Relaxed surfaces of Zr5Si3N (P63/mcm)

Miller indices refer to the conventional cell with roughly a = 7.9 Å, c = 5.6 Å. A slab's termination, or an adsorbate's site, needn't be the most stable one. Unless it was free, the lattice is the bulk crystal's, which may come from another functional.

A (11-22) slab with NSiZr9 beyond the crystal's formula (N10Si28Zr54), relaxed in r2SCAN:
92
Lattice="9.7074 0 0 0 13.7185 0 0 0 27.5178" pbc="T T F"
Zr 1.666 1.573 7.814
Zr 1.666 12.146 7.814
Si 9.203 2.777 8.91
Zr 5.074 5.276 8.897
Zr 5.074 8.443 8.897
Si 9.203 10.942 8.91
Zr 6.326 2.372 9.113
Si 3.613 2.848 9.131
Zr 1.508 4.679 9.094
N 6.558 6.859 9.134
Zr 1.508 9.039 9.094
Si 3.613 10.871 9.131
Zr 6.326 11.346 9.113
N 1.557 0 9.228
Zr 3.942 0 9.435
Zr 9.042 0 9.385
Zr 8.048 5.266 9.897
Si 3.101 6.859 9.886
Zr 8.048 8.452 9.897
Si 6.524 0 10.531
Zr 1.682 1.633 10.934
Zr 1.682 12.085 10.934
Si 6.022 4.088 11.279
Si 6.022 9.63 11.279
Zr 8.062 2.213 11.446
Zr 3.249 4.526 11.417
Zr 3.249 9.193 11.417
Zr 8.062 11.505 11.446
N 3.218 0 11.461
Zr 5.805 6.859 11.524
N 8.114 6.859 11.458
Si 0.47 4.093 11.599
Zr 0.74 6.859 11.552
Si 0.47 9.626 11.599
Zr 4.832 1.599 12.118
Zr 4.832 12.12 12.118
Si 9.574 0 12.27
Si 3.387 6.859 12.981
Zr 8.162 5.246 13.17
Zr 8.162 8.473 13.17
Si 2.767 2.774 13.554
Si 2.767 10.945 13.554
Zr 2.524 0 13.665
N 4.868 0 13.759
Zr 0.014 2.344 13.759
Zr 4.868 4.588 13.759
N 0.014 6.859 13.759
Zr 4.868 9.131 13.759
Zr 0.014 11.374 13.759
Zr 7.211 0 13.853
Si 6.969 2.774 13.963
Si 6.969 10.945 13.963
Zr 1.573 5.246 14.348
Zr 1.573 8.473 14.348
Si 6.348 6.859 14.536
Si 0.161 0 15.247
Zr 4.903 1.599 15.4
Zr 4.903 12.12 15.4
Si 9.265 4.093 15.919
Si 9.265 9.626 15.919
Zr 3.93 6.859 15.993
Zr 8.996 6.859 15.966
N 6.517 0 16.057
Zr 1.673 2.213 16.072
Zr 6.486 4.526 16.101
N 1.621 6.859 16.06
Zr 6.486 9.193 16.101
Zr 1.673 11.505 16.072
Si 3.713 4.088 16.239
Si 3.713 9.63 16.239
Zr 8.054 1.633 16.584
Zr 8.054 12.085 16.584
Si 3.211 0 16.987
Zr 1.687 5.266 17.621
Si 6.635 6.859 17.632
Zr 1.687 8.452 17.621
Zr 0.693 0 18.132
Zr 5.793 0 18.082
N 8.178 0 18.29
Zr 3.409 2.372 18.405
Si 6.123 2.848 18.387
Zr 8.227 4.679 18.424
N 3.178 6.859 18.384
Zr 8.227 9.039 18.424
Si 6.123 10.871 18.387
Zr 3.409 11.346 18.405
Si 0.532 2.777 18.607
Zr 4.662 5.276 18.621
Zr 4.662 8.443 18.621
Si 0.532 10.942 18.607
Zr 8.069 1.573 19.703
Zr 8.069 12.146 19.703

A (11-22) slab with N2 beyond the crystal's formula (N12Si30Zr50), relaxed in r2SCAN:
92
Lattice="9.7074 0 0 0 13.7185 0 0 0 28.7382" pbc="T T F"
N 0.168 0 9.02
Si 6.427 0 9.09
Zr 1.67 1.52 9.506
Zr 1.67 12.198 9.506
Zr 8.086 1.926 9.592
Zr 3.225 4.515 9.59
Zr 3.225 9.203 9.59
Zr 8.086 11.793 9.592
Si 6.05 3.982 9.722
Si 6.05 9.737 9.722
N 3.123 0 9.812
Zr 6.027 6.859 9.862
Si 0.575 4.048 9.985
Zr 0.527 6.859 9.994
N 8.067 6.859 9.996
Si 0.575 9.671 9.985
Zr 4.744 1.568 10.429
Zr 4.744 12.15 10.429
Si 9.603 0 10.881
Si 3.283 6.859 10.933
Zr 8.158 5.2 11.471
Zr 8.158 8.519 11.471
Si 2.702 2.823 11.819
Si 2.702 10.895 11.819
Si 6.822 2.802 12.034
Si 6.822 10.917 12.034
N 4.803 0 12.096
Zr 9.597 2.368 12.114
Zr 4.783 4.713 12.059
N 0.051 6.859 12.07
Zr 4.783 9.005 12.059
Zr 9.597 11.351 12.114
Zr 2.533 0 12.161
Zr 7.135 0 12.161
Zr 1.611 5.267 12.711
Zr 1.611 8.451 12.711
Si 6.359 6.859 12.874
Si 0.113 0 13.587
Zr 4.94 1.615 13.753
Zr 4.94 12.104 13.753
Si 9.26 4.119 14.217
Zr 9.016 6.859 14.226
Si 9.26 9.599 14.217
N 6.49 0 14.369
Zr 1.636 2.285 14.369
Zr 6.49 4.476 14.369
N 1.636 6.859 14.369
Zr 6.49 9.243 14.369
Zr 1.636 11.434 14.369
Si 3.72 4.119 14.521
Zr 3.965 6.859 14.512
Si 3.72 9.599 14.521
Zr 8.04 1.615 14.985
Zr 8.04 12.104 14.985
Si 3.16 0 15.151
Si 6.622 6.859 15.864
Zr 1.662 5.267 16.027
Zr 1.662 8.451 16.027
Zr 0.74 0 16.577
Zr 5.846 0 16.577
N 8.177 0 16.642
Zr 3.383 2.368 16.624
Zr 3.383 11.351 16.624
Si 6.158 2.802 16.704
Zr 8.197 4.713 16.679
N 3.222 6.859 16.668
Zr 8.197 9.005 16.679
Si 6.158 10.917 16.704
Si 0.571 2.823 16.919
Si 0.571 10.895 16.919
Zr 4.822 5.2 17.267
Zr 4.822 8.519 17.267
Si 9.697 6.859 17.805
Si 3.377 0 17.857
Zr 8.237 1.568 18.31
Zr 8.237 12.15 18.31
Zr 2.746 6.859 18.744
N 4.913 6.859 18.742
Si 2.698 4.048 18.754
Si 2.698 9.671 18.754
N 0.15 0 18.926
Zr 6.953 6.859 18.876
Si 6.93 3.982 19.016
Si 6.93 9.737 19.016
Zr 4.894 1.926 19.146
Zr 0.048 4.515 19.149
Zr 0.048 9.203 19.149
Zr 4.894 11.793 19.146
Zr 1.603 1.52 19.232
Zr 1.603 12.198 19.232
Si 6.553 0 19.648
N 3.104 0 19.719

A (11-22) slab with NSiZr5 beyond the crystal's formula (N10Si28Zr50), relaxed in r2SCAN:
88
Lattice="9.7074 0 0 0 13.7185 0 0 0 25.583" pbc="T T F"
Si 6.895 0.03 7.724
Zr 1.824 1.588 7.942
Zr 1.805 12.145 7.917
Si 5.891 9.593 8.041
Zr 3.065 4.504 8.133
Zr 3.175 9.183 8.068
Zr 7.946 11.31 8.08
Zr 7.886 2.465 8.19
N 3.249 13.704 8.196
Zr 6.018 6.89 8.339
Si 0.468 4.057 8.372
Zr 0.519 6.858 8.447
Si 0.545 9.663 8.433
N 8.026 6.8 8.488
Si 9.281 0.03 8.579
Zr 4.831 1.516 8.912
Zr 4.837 12.127 8.879
Si 3.313 6.844 9.462
Zr 8.159 8.525 9.918
Zr 8.213 5.221 10.022
Si 2.72 10.943 10.231
Si 2.785 2.768 10.312
Zr 9.702 2.204 10.448
Zr 4.9 4.613 10.384
N 4.855 0.01 10.514
N 0.068 6.87 10.522
Zr 4.782 9.07 10.514
Zr 9.667 11.527 10.453
Si 6.927 10.942 10.642
Zr 2.585 13.712 10.563
Zr 7.21 13.716 10.622
Si 6.966 2.772 10.691
Zr 1.63 5.238 11.129
Zr 1.609 8.467 11.14
Si 6.309 6.863 11.259
Si 0.191 0.003 12.096
Zr 4.932 1.62 12.212
Zr 4.927 12.101 12.194
Si 9.232 4.087 12.543
Si 9.243 9.642 12.612
Zr 9.027 6.871 12.708
N 6.49 0 12.791
Zr 1.631 2.278 12.803
Zr 6.475 4.543 12.786
N 1.636 6.859 12.791
Zr 6.505 9.175 12.797
Zr 1.641 11.44 12.78
Zr 3.953 6.847 12.875
Si 3.737 4.077 12.971
Si 3.748 9.632 13.04
Zr 8.053 1.618 13.389
Zr 8.049 12.098 13.371
Si 3.082 13.716 13.487
Si 6.671 6.856 14.324
Zr 1.664 5.251 14.443
Zr 1.642 8.481 14.454
Si 6.053 2.776 14.941
Si 6.015 10.947 14.892
Zr 0.688 0.006 15.02
Zr 5.771 0.002 14.961
Zr 3.313 2.191 15.13
Zr 8.198 4.649 15.069
N 3.205 6.848 15.061
Zr 3.278 11.514 15.135
N 8.126 13.709 15.068
Zr 8.08 9.106 15.199
Si 0.488 10.95 15.271
Si 0.553 2.775 15.352
Zr 4.767 8.497 15.561
Zr 4.822 5.194 15.665
Si 9.668 6.874 16.121
Zr 8.143 1.592 16.704
Zr 8.15 12.202 16.671
Si 3.699 13.689 17.004
Si 2.728 4.056 17.15
Zr 2.754 6.861 17.136
N 4.954 6.919 17.094
Zr 6.963 6.828 17.244
Si 2.805 9.661 17.211
N 0.024 0.014 17.387
Zr 5.094 11.253 17.393
Zr 5.034 2.408 17.503
Si 7.09 4.125 17.542
Zr 0.098 4.536 17.515
Zr 0.208 9.215 17.45
Zr 1.449 12.131 17.641
Zr 1.468 1.573 17.666
Si 6.085 13.689 17.859

A (11-22) slab with Si12Zr20 beyond the crystal's formula (N6Si30Zr50), relaxed in r2SCAN:
86
Lattice="9.7074 0 0 0 13.7185 0 0 0 25.583" pbc="T T F"
Si 6.781 0 7.724
Zr 1.797 1.677 7.91
Zr 1.797 12.041 7.91
Zr 7.987 2.361 8.046
Zr 7.987 11.358 8.046
Si 5.979 4.15 8.087
Zr 3.24 4.556 8.097
Zr 3.24 9.163 8.097
Si 5.979 9.569 8.087
Si 0.551 4.102 8.39
Zr 5.813 6.859 8.425
Si 0.551 9.616 8.39
Zr 0.785 6.859 8.53
Si 9.466 0 8.716
Zr 4.893 1.648 8.897
Zr 4.893 12.071 8.897
Si 3.352 6.859 9.628
Zr 8.164 5.191 9.936
Zr 8.164 8.527 9.936
Si 2.747 2.754 10.239
Si 2.747 10.964 10.239
Zr 9.69 2.254 10.444
Zr 9.69 11.465 10.444
Zr 2.568 0 10.525
N 4.81 0 10.483
Zr 4.792 4.613 10.549
N 9.691 6.859 10.46
Zr 4.792 9.105 10.549
Zr 7.216 0 10.594
Si 6.949 2.775 10.64
Si 6.949 10.944 10.64
Zr 1.617 5.241 11.157
Si 6.351 6.859 11.213
Zr 1.617 8.477 11.157
Si 0.181 0 12.069
Zr 4.93 1.605 12.192
Zr 4.93 12.113 12.192
Si 9.216 4.073 12.512
Si 9.216 9.646 12.512
Zr 9.01 6.859 12.673
N 6.49 0 12.791
Zr 1.636 2.295 12.791
Zr 6.49 4.554 12.791
N 1.636 6.859 12.791
Zr 6.49 9.165 12.791
Zr 1.636 11.423 12.791
Zr 3.97 6.859 12.91
Si 3.765 4.073 13.071
Si 3.765 9.646 13.071
Zr 8.05 1.605 13.391
Zr 8.05 12.113 13.391
Si 3.092 0 13.514
Zr 1.656 5.241 14.426
Si 6.629 6.859 14.37
Zr 1.656 8.477 14.426
Si 6.031 2.775 14.943
Si 6.031 10.944 14.943
Zr 5.764 0 14.989
Zr 8.188 4.613 15.034
Zr 8.188 9.105 15.034
Zr 0.704 0 15.058
N 8.17 0 15.1
Zr 3.291 2.254 15.139
N 3.289 6.859 15.123
Zr 3.291 11.465 15.139
Si 0.526 2.754 15.344
Si 0.526 10.964 15.344
Zr 4.817 5.191 15.647
Zr 4.817 8.527 15.647
Si 9.629 6.859 15.954
Zr 8.088 1.648 16.686
Zr 8.088 12.071 16.686
Si 3.514 0 16.867
Zr 2.488 6.859 17.053
Si 2.722 4.102 17.193
Zr 7.167 6.859 17.158
Si 2.722 9.616 17.193
Zr 4.993 2.361 17.537
Si 7.002 4.15 17.496
Zr 0.033 4.556 17.486
Zr 0.033 9.163 17.486
Si 7.002 9.569 17.496
Zr 4.993 11.358 17.537
Zr 1.476 1.677 17.673
Zr 1.476 12.041 17.673
Si 6.199 0 17.859
